Relaxed structures from a DFT study of interstitial Zn at the 30° Shockley partial in Si (Fd-3m)

They can include metastable forms and reference structures, such as a clean host or a free molecule. Learned potentials proposed many of the starting structures, and made any amorphous part.

The defect in the dipole's cell (Si576Zn, charge +1, net moment 1 μB), relaxed in r2SCAN:
577
Lattice="20.5541 -18.8822 0.9265 19.5229 18.8822 -0.7957 0 0 15.3992" pbc="T T T"
Si 11.993 9.028 -0.319
Si 27.566 9.825 -0.265
Si 16.499 5.887 -0.152
Si 25.38 6.673 -0.173
Si 25.362 9.022 -0.184
Si 14.233 9.808 -0.204
Si 14.26 12.176 -0.184
Si 16.55 3.531 -0.085
Si 23.223 3.531 -0.068
Si 23.17 5.883 -0.124
Si 18.724 6.666 -0.123
Si 18.707 9.023 -0.14
Si 20.93 9.806 -0.135
Si 20.94 12.162 -0.108
Si 16.503 12.949 -0.118
Si 23.159 12.949 -0.134
Si 23.194 15.305 -0.068
Si 21.016 2.74 -0.045
Si 16.563 15.307 -0.044
Si 18.804 16.104 -0.02
Si 12.379 -0.411 0.139
Si 18.913 -0.399 0.083
Si 14.551 0.389 0.068
Si 21.118 0.386 0.065
Si 12.422 -2.778 0.265
Si 25.754 -2.752 0.258
Si 28.087 -6.661 0.405
Si 10.288 -6.034 0.434
Si 10.284 -3.726 0.434
Si 30.323 -5.844 0.506
Si 30.328 -3.452 0.453
Si 8.049 -6.725 0.554
Si 5.878 -2.772 0.668
Si 32.596 -2.728 0.818
Si 5.952 -0.392 0.845
Si 3.788 0.41 0.937
Si 39.558 -0.411 1.065
Si 37.37 0.399 1.117
Si 4.065 2.764 1.16
Si 6.333 3.53 1.241
Si 32.806 -0.385 1.254
Si 6.377 5.895 1.318
Si 33.122 3.609 1.428
Si 33.134 5.95 1.477
Si 8.626 6.647 1.517
Si 28.697 6.721 1.613
Si 28.689 9.06 1.631
Si 10.876 9.838 1.579
Si 9.185 -0.624 1.714
Si 10.949 2.694 1.679
Si 30.912 2.876 1.666
Si 13.136 5.879 1.679
Si 26.503 5.899 1.739
Si 15.357 9.029 1.734
Si 24.253 9.8 1.75
Si 13.173 3.516 1.761
Si 26.544 3.545 1.797
Si 19.841 5.88 1.811
Si 15.367 6.667 1.757
Si 22.058 6.664 1.801
Si 22.037 9.017 1.787
Si 17.59 9.807 1.782
Si 24.254 12.149 1.773
Si 17.609 12.166 1.81
Si 19.838 12.952 1.827
Si 17.678 2.743 1.863
Si 24.346 2.744 1.856
Si 19.895 3.526 1.869
Si 19.889 15.308 1.898
Si 22.114 16.106 1.88
Si 15.596 -0.4 2.042
Si 22.268 -0.403 1.983
Si 28.824 -0.385 1.967
Si 11.246 0.368 2.036
Si 17.801 0.391 2.005
Si 24.472 0.391 1.953
Si 17.968 -16.115 2.093
Si 20.193 -15.318 2.075
Si 20.241 -12.961 2.149
Si 20.176 -3.537 2.114
Si 15.725 -2.754 2.128
Si 22.394 -2.755 2.122
Si 15.824 -12.157 2.202
Si 22.471 -12.178 2.166
Si 15.822 -9.807 2.229
Si 22.487 -9.818 2.197
Si 18.039 -9.026 2.192
Si 24.72 -9.04 2.245
Si 18.015 -6.673 2.18
Si 24.708 -6.679 2.224
Si 13.571 -5.905 2.242
Si 20.233 -5.891 2.171
Si 13.527 -3.552 2.191
Si 26.9 -3.529 2.224
Si 11.388 -9.062 2.348
Si 26.94 -5.892 2.303
Si 9.169 -2.883 2.326
Si 29.127 -2.713 2.31
Si 30.888 0.612 2.33
Si 29.201 -9.852 2.402
Si 11.376 -6.724 2.37
Si 31.451 -6.661 2.465
Si 6.942 -5.955 2.498
Si 6.961 -3.617 2.543
Si 33.699 -5.905 2.656
Si 33.747 -3.538 2.733
Si 7.256 0.366 2.694
Si 36.015 -2.776 2.812
Si 2.721 -0.407 2.856
Si 0.532 0.399 2.907
Si 36.281 -0.42 3.024
Si 34.119 0.404 3.127
Si 7.477 2.707 3.149
Si 34.201 2.777 3.312
Si 32.029 6.718 3.423
Si 9.748 3.433 3.535
Si 9.753 5.824 3.476
Si 29.79 6.026 3.545
Si 11.993 9.029 3.532
Si 29.779 3.716 3.559
Si 11.988 6.648 3.577
Si 14.231 9.814 3.647
Si 27.581 9.813 3.583
Si 14.317 2.736 3.728
Si 27.644 2.769 3.726
Si 16.494 5.883 3.699
Si 23.181 5.883 3.724
Si 18.72 6.664 3.727
Si 25.391 6.676 3.673
Si 18.706 9.022 3.709
Si 25.368 9.026 3.664
Si 20.93 9.807 3.714
Si 14.253 12.184 3.67
Si 20.946 12.164 3.74
Si 16.496 12.953 3.736
Si 23.168 12.951 3.714
Si 21.025 2.741 3.803
Si 16.543 3.525 3.767
Si 23.233 3.529 3.779
Si 16.551 15.312 3.813
Si 23.216 15.308 3.777
Si 18.79 16.105 3.835
Si 18.954 -0.397 3.921
Si 25.525 -0.403 3.923
Si 14.439 0.386 3.949
Si 21.158 0.389 3.904
Si 27.697 0.405 3.867
Si 21.278 -16.115 3.993
Si 16.888 -15.309 4.041
Si 23.52 -15.321 4.019
Si 19.056 -2.75 4.029
Si 12.226 -0.428 4.046
Si 16.919 -12.954 4.11
Si 23.576 -12.962 4.094
Si 19.14 -12.17 4.083
Si 19.146 -9.814 4.114
Si 21.37 -9.033 4.118
Si 21.35 -6.677 4.104
Si 16.903 -5.892 4.105
Si 23.576 -5.899 4.134
Si 16.848 -3.539 4.053
Si 23.523 -3.543 4.069
Si 12.415 -2.774 4.122
Si 25.744 -2.75 4.112
Si 25.819 -12.187 4.16
Si 12.51 -9.832 4.243
Si 25.844 -9.82 4.183
Si 14.714 -9.028 4.163
Si 14.693 -6.679 4.155
Si 28.084 -9.041 4.3
Si 28.091 -6.662 4.254
Si 10.245 -5.913 4.291
Si 10.225 -3.553 4.298
Si 30.344 -3.456 4.297
Si 8.046 -6.723 4.405
Si 30.33 -5.845 4.352
Si 5.919 -2.792 4.511
Si 6.133 -0.43 4.633
Si 32.629 -2.739 4.655
Si 3.926 0.392 4.741
Si 30.926 0.612 4.808
Si 39.492 -0.408 4.946
Si 32.987 -0.409 5.019
Si 37.298 0.399 5.01
Si 4.084 2.756 4.999
Si 6.347 3.52 5.075
Si 6.385 5.888 5.159
Si 33.133 3.621 5.257
Si 33.141 5.958 5.325
Si 30.933 2.876 5.391
Si 8.631 6.645 5.363
Si 10.875 9.84 5.429
Si 10.922 2.68 5.544
Si 13.126 5.869 5.533
Si 28.694 6.726 5.506
Si 28.688 9.063 5.503
Si 13.158 3.501 5.615
Si 26.535 3.551 5.649
Si 26.498 5.903 5.597
Si 15.36 6.66 5.607
Si 22.061 6.664 5.647
Si 15.355 9.024 5.582
Si 22.037 9.016 5.635
Si 17.589 9.804 5.63
Si 24.252 9.798 5.599
Si 24.25 12.146 5.627
Si 28.974 -0.367 5.73
Si 17.684 2.745 5.709
Si 24.34 2.745 5.715
Si 19.899 3.527 5.716
Si 19.844 5.881 5.658
Si 17.612 12.163 5.656
Si 19.841 12.951 5.673
Si 19.896 15.308 5.74
Si 22.124 16.107 5.72
Si 15.632 -0.401 5.847
Si 17.828 0.392 5.827
Si 24.441 0.392 5.84
Si 20.185 -15.317 5.931
Si 22.245 -0.404 5.859
Si 17.957 -16.115 5.952
Si 20.237 -12.96 6.002
Si 15.829 -12.151 6.049
Si 22.467 -12.173 6.019
Si 22.487 -9.814 6.047
Si 18.04 -9.024 6.044
Si 18.014 -6.672 6.034
Si 20.231 -5.891 6.023
Si 13.534 -3.555 6.04
Si 20.174 -3.537 5.967
Si 15.731 -2.754 5.97
Si 22.39 -2.756 5.975
Si 11.09 0.349 5.986
Si 15.824 -9.803 6.079
Si 24.721 -9.035 6.096
Si 24.714 -6.672 6.073
Si 13.576 -5.907 6.084
Si 26.948 -5.883 6.15
Si 26.915 -3.516 6.07
Si 29.151 -2.699 6.146
Si 11.389 -9.065 6.172
Si 11.379 -6.729 6.17
Si 29.202 -9.854 6.251
Si 31.446 -6.659 6.318
Si 9.144 -2.873 6.304
Si 6.936 -5.959 6.353
Si 6.944 -3.622 6.422
Si 33.692 -5.902 6.516
Si 33.736 -3.534 6.598
Si 7.092 0.394 6.647
Si 35.998 -2.769 6.672
Si 2.777 -0.405 6.651
Si 0.583 0.399 6.715
Si 36.168 -0.406 6.923
Si 9.142 -0.621 6.959
Si 33.968 0.424 7.025
Si 7.448 2.724 7.019
Si 34.165 2.785 7.163
Si 9.745 5.83 7.33
Si 32.03 6.723 7.272
Si 9.732 3.442 7.391
Si 29.84 3.566 7.384
Si 29.829 5.922 7.388
Si 11.984 6.649 7.428
Si 11.993 9.028 7.381
Si 27.567 9.825 7.434
Si 16.499 5.888 7.547
Si 25.38 6.673 7.526
Si 25.362 9.022 7.515
Si 14.233 9.808 7.495
Si 14.26 12.175 7.515
Si 14.331 2.736 7.574
Si 27.657 2.768 7.565
Si 16.55 3.532 7.614
Si 23.223 3.531 7.631
Si 23.171 5.883 7.575
Si 18.725 6.666 7.576
Si 18.707 9.023 7.559
Si 20.93 9.806 7.564
Si 20.94 12.162 7.591
Si 16.502 12.95 7.581
Si 23.159 12.949 7.566
Si 23.195 15.305 7.631
Si 25.625 -0.399 7.743
Si 27.831 0.422 7.656
Si 21.017 2.74 7.655
Si 16.562 15.309 7.654
Si 18.804 16.105 7.679
Si 21.29 -16.115 7.836
Si 12.379 -0.411 7.839
Si 18.915 -0.398 7.784
Si 14.551 0.389 7.767
Si 21.121 0.386 7.766
Si 16.867 -15.313 7.896
Si 23.53 -15.323 7.859
Si 23.582 -12.964 7.938
Si 19.134 -12.172 7.935
Si 16.84 -3.537 7.905
Si 23.53 -3.537 7.917
Si 19.049 -2.751 7.88
Si 16.912 -12.956 7.962
Si 25.824 -12.194 8.004
Si 19.147 -9.815 7.964
Si 25.845 -9.824 8.031
Si 14.709 -9.03 8.014
Si 21.371 -9.032 7.969
Si 14.683 -6.681 8.008
Si 21.354 -6.675 7.954
Si 16.894 -5.89 7.957
Si 23.581 -5.895 7.982
Si 12.422 -2.778 7.964
Si 25.756 -2.748 7.957
Si 12.495 -9.813 8.094
Si 28.084 -9.043 8.149
Si 28.088 -6.662 8.104
Si 10.289 -6.035 8.133
Si 10.284 -3.726 8.134
Si 30.33 -3.449 8.149
Si 30.323 -5.84 8.205
Si 8.049 -6.725 8.253
Si 5.878 -2.773 8.368
Si 32.602 -2.724 8.521
Si 5.952 -0.392 8.544
Si 3.787 0.41 8.635
Si 39.555 -0.41 8.762
Si 37.365 0.399 8.813
Si 4.065 2.764 8.859
Si 6.333 3.53 8.941
Si 32.835 -0.382 8.95
Si 6.377 5.895 9.018
Si 33.121 3.615 9.127
Si 33.137 5.953 9.176
Si 8.626 6.647 9.217
Si 30.911 2.887 9.345
Si 28.697 6.724 9.311
Si 28.688 9.062 9.332
Si 10.875 9.839 9.279
Si 9.185 -0.624 9.414
Si 10.949 2.694 9.378
Si 13.136 5.879 9.379
Si 26.503 5.902 9.44
Si 15.358 9.029 9.434
Si 24.253 9.8 9.449
Si 13.173 3.516 9.461
Si 26.541 3.549 9.491
Si 19.842 5.88 9.51
Si 15.367 6.667 9.457
Si 22.058 6.664 9.501
Si 22.038 9.017 9.486
Si 17.59 9.807 9.481
Si 24.254 12.149 9.473
Si 17.609 12.166 9.508
Si 19.838 12.951 9.526
Si 17.679 2.743 9.563
Si 24.346 2.745 9.556
Si 19.896 3.526 9.569
Si 19.89 15.308 9.596
Si 22.115 16.106 9.58
Si 15.596 -0.4 9.741
Si 22.273 -0.402 9.685
Si 28.832 -0.383 9.657
Si 11.245 0.368 9.735
Si 17.801 0.391 9.704
Si 24.478 0.393 9.65
Si 17.967 -16.115 9.791
Si 20.193 -15.318 9.775
Si 20.242 -12.961 9.849
Si 20.177 -3.535 9.814
Si 15.725 -2.754 9.828
Si 22.395 -2.754 9.821
Si 15.825 -12.153 9.902
Si 22.471 -12.177 9.866
Si 15.824 -9.805 9.928
Si 22.487 -9.818 9.896
Si 18.04 -9.024 9.892
Si 24.72 -9.04 9.944
Si 18.016 -6.672 9.879
Si 24.709 -6.678 9.923
Si 13.571 -5.904 9.942
Si 20.233 -5.89 9.87
Si 13.527 -3.551 9.891
Si 26.901 -3.528 9.922
Si 30.901 0.617 9.883
Si 11.388 -9.062 10.048
Si 26.94 -5.892 10.002
Si 9.17 -2.884 10.025
Si 29.127 -2.71 10.006
Si 29.2 -9.852 10.102
Si 11.376 -6.724 10.07
Si 31.451 -6.661 10.163
Si 6.943 -5.956 10.197
Si 6.961 -3.618 10.243
Si 33.7 -5.909 10.358
Si 33.748 -3.545 10.43
Si 7.255 0.366 10.393
Si 36.015 -2.777 10.512
Si 2.721 -0.407 10.554
Si 0.532 0.4 10.604
Si 36.292 -0.422 10.728
Si 34.128 0.388 10.807
Si 7.477 2.706 10.848
Si 34.203 2.767 11.001
Si 32.031 6.719 11.121
Si 9.748 3.433 11.235
Si 29.783 3.721 11.233
Si 9.752 5.824 11.176
Si 29.791 6.03 11.243
Si 11.993 9.029 11.231
Si 11.988 6.648 11.277
Si 14.231 9.811 11.347
Si 27.581 9.813 11.284
Si 14.317 2.736 11.427
Si 27.647 2.779 11.419
Si 16.494 5.883 11.398
Si 23.18 5.884 11.424
Si 18.72 6.664 11.426
Si 25.39 6.677 11.373
Si 18.706 9.022 11.408
Si 25.368 9.026 11.364
Si 20.93 9.807 11.413
Si 14.255 12.18 11.37
Si 20.946 12.164 11.439
Si 16.498 12.95 11.436
Si 23.168 12.951 11.414
Si 27.701 0.417 11.548
Si 21.025 2.741 11.503
Si 16.543 3.525 11.467
Si 23.232 3.53 11.479
Si 16.553 15.309 11.51
Si 23.216 15.308 11.476
Si 18.791 16.105 11.535
Si 18.953 -0.397 11.621
Si 25.53 -0.4 11.625
Si 14.438 0.386 11.648
Si 21.157 0.389 11.603
Si 21.278 -16.115 11.692
Si 16.888 -15.312 11.74
Si 23.52 -15.32 11.718
Si 19.056 -2.75 11.728
Si 12.225 -0.428 11.745
Si 16.92 -12.956 11.808
Si 23.577 -12.961 11.794
Si 19.14 -12.17 11.783
Si 19.146 -9.814 11.813
Si 21.371 -9.032 11.818
Si 21.35 -6.676 11.804
Si 16.903 -5.892 11.805
Si 23.577 -5.898 11.833
Si 16.848 -3.539 11.752
Si 23.524 -3.542 11.768
Si 12.415 -2.774 11.821
Si 25.745 -2.747 11.809
Si 25.819 -12.187 11.86
Si 12.51 -9.831 11.943
Si 25.844 -9.82 11.883
Si 14.715 -9.027 11.863
Si 14.693 -6.678 11.855
Si 28.084 -9.041 12
Si 28.092 -6.661 11.953
Si 10.245 -5.913 11.991
Si 10.225 -3.553 11.998
Si 30.343 -3.455 11.992
Si 8.046 -6.723 12.106
Si 30.331 -5.845 12.051
Si 5.919 -2.792 12.21
Si 6.133 -0.43 12.333
Si 32.629 -2.744 12.352
Si 3.925 0.392 12.441
Si 30.944 0.615 12.359
Si 39.501 -0.41 12.648
Si 32.996 -0.413 12.706
Si 37.31 0.398 12.706
Si 4.084 2.756 12.699
Si 6.347 3.52 12.774
Si 6.386 5.888 12.859
Si 33.144 3.615 12.951
Si 33.142 5.954 13.022
Si 30.939 2.875 13.066
Si 8.631 6.646 13.062
Si 10.875 9.84 13.129
Si 10.922 2.68 13.243
Si 13.126 5.868 13.232
Si 28.694 6.724 13.203
Si 28.689 9.062 13.204
Si 13.158 3.5 13.315
Si 26.536 3.552 13.345
Si 26.497 5.904 13.297
Si 15.36 6.659 13.307
Si 22.06 6.664 13.347
Si 15.356 9.023 13.282
Si 22.037 9.016 13.334
Si 17.589 9.803 13.33
Si 24.252 9.798 13.299
Si 24.25 12.146 13.327
Si 28.998 -0.367 13.42
Si 17.683 2.744 13.409
Si 24.34 2.746 13.415
Si 19.899 3.527 13.416
Si 19.844 5.881 13.357
Si 17.613 12.162 13.356
Si 19.842 12.95 13.372
Si 19.897 15.308 13.44
Si 22.124 16.107 13.42
Si 15.631 -0.401 13.546
Si 17.827 0.392 13.526
Si 24.437 0.393 13.537
Si 17.959 -16.116 13.649
Si 20.186 -15.317 13.632
Si 22.243 -0.404 13.558
Si 20.237 -12.96 13.701
Si 15.83 -12.153 13.748
Si 22.467 -12.173 13.719
Si 22.488 -9.813 13.747
Si 18.04 -9.025 13.743
Si 18.014 -6.672 13.733
Si 20.231 -5.891 13.723
Si 13.533 -3.555 13.739
Si 20.174 -3.537 13.666
Si 15.731 -2.754 13.669
Si 22.39 -2.756 13.674
Si 11.089 0.349 13.685
Si 15.824 -9.805 13.778
Si 24.722 -9.033 13.795
Si 24.715 -6.67 13.773
Si 13.576 -5.907 13.784
Si 26.951 -5.88 13.849
Si 26.915 -3.511 13.767
Si 29.157 -2.702 13.847
Si 11.389 -9.066 13.872
Si 11.379 -6.729 13.87
Si 29.202 -9.853 13.951
Si 31.447 -6.659 14.018
Si 9.143 -2.873 14.003
Si 6.936 -5.958 14.053
Si 6.943 -3.621 14.122
Si 33.694 -5.903 14.215
Si 33.737 -3.534 14.295
Si 7.091 0.395 14.347
Si 36.002 -2.774 14.371
Si 2.779 -0.405 14.352
Si 0.586 0.399 14.416
Si 36.19 -0.414 14.623
Si 9.142 -0.621 14.658
Si 33.984 0.412 14.717
Si 7.448 2.725 14.719
Si 34.165 2.778 14.862
Zn 30.915 0.698 15.041
Si 9.745 5.83 15.03
Si 32.034 6.723 14.969
Si 9.732 3.442 15.091
Si 29.844 3.559 15.085
Si 29.832 5.927 15.087
Si 11.984 6.648 15.128
Si 14.33 2.736 15.273
Si 27.654 2.766 15.263
Si 25.609 -0.405 15.44
Si 27.821 0.416 15.359
Si 21.291 -16.115 15.536
Si 16.868 -15.318 15.595
Si 23.531 -15.323 15.559
Si 23.582 -12.963 15.637
Si 19.134 -12.174 15.635
Si 16.84 -3.537 15.604
Si 23.528 -3.539 15.616
Si 19.048 -2.751 15.58
Si 16.91 -12.959 15.661
Si 25.825 -12.193 15.704
Si 19.146 -9.816 15.663
Si 25.845 -9.824 15.73
Si 14.71 -9.031 15.714
Si 21.37 -9.033 15.669
Si 14.683 -6.681 15.707
Si 21.354 -6.676 15.653
Si 16.894 -5.891 15.657
Si 23.581 -5.896 15.682
Si 12.495 -9.813 15.793
Si 28.084 -9.043 15.848
